Relaxed point defects in SiAs2Ag2 (I-42d)

Each is one defect in a periodic cell, named by the atoms that it adds and removes. Nearby atoms may have rearranged, and its site needn't be the most stable one. Unless it was free, the lattice is the bulk crystal's, which may come from another functional.

One Ag vacancy (Ag23As24Si12), relaxed in r2SCAN+rVV10:
59
Lattice="-6.779 0 8.8374 3.3895 -10.1685 4.4187 13.558 -20.337 17.6749" pbc="T T T"
Si 3.403 -10.133 4.523
As 2.199 -5.168 5.476
Ag -0.403 -5.084 5.668
As -2.194 -1.746 5.679
Si 3.39 -6.871 6.626
As 5.184 -12.366 7.642
As 1.622 -8.028 7.67
As -1.781 -5.641 7.824
Ag 4.892 -9.802 7.902
Ag 1.898 -10.567 7.986
Si 6.786 -13.586 8.865
Si -0.017 -6.82 8.862
Ag 3.823 -11.879 9.881
Ag 2.867 -8.599 10.043
As -1.217 -8.48 10.015
Ag -2.997 -5.198 10.132
Si 0.008 -10.152 11.136
Ag 4.879 -13.918 11.983
As 5.016 -11.341 12.174
Ag -1.872 -7.175 12.163
As 8.388 -15.808 12.255
Ag 1.737 -13.23 12.293
As 1.567 -8.913 12.359
Si 10.145 -17.003 13.266
Si 3.315 -10.147 13.301
Ag -0.367 -12.265 14.129
As 4.575 -15.209 14.257
As -2.04 -8.508 14.426
As 8.919 -18.624 14.461
Ag 7.178 -15.246 14.488
As 2.161 -11.824 14.52
Si 10.145 -20.339 15.508
Si 3.405 -13.571 15.496
Ag 5.359 -16.587 16.342
As 11.895 -19.171 16.569
Ag 11.855 -23.38 16.743
Ag 8.427 -17.332 16.692
As 1.787 -14.777 16.719
Ag 9.808 -22.331 18.602
As 5.542 -15.345 18.679
As 12.353 -21.976 18.933
As 7.954 -18.707 18.915
As 1.17 -11.945 18.926
Ag 2.996 -14.962 19.055
Si 13.583 -23.731 19.914
Si 6.687 -16.999 19.933
Ag 15.331 -26.757 20.896
As 8.566 -22.548 20.912
As 4.917 -18.228 20.854
As 11.912 -24.912 21.09
Ag 5.261 -20.738 21.249
Ag 8.221 -20.008 21.191
Si 10.172 -23.738 22.167
Ag 13.898 -28.523 23.033
Ag 7.18 -22.073 23.138
Ag 6.297 -18.542 23.094
Ag 8.429 -24.12 25.316
As 8.401 -21.521 25.388
As 7.96 -25.418 27.558
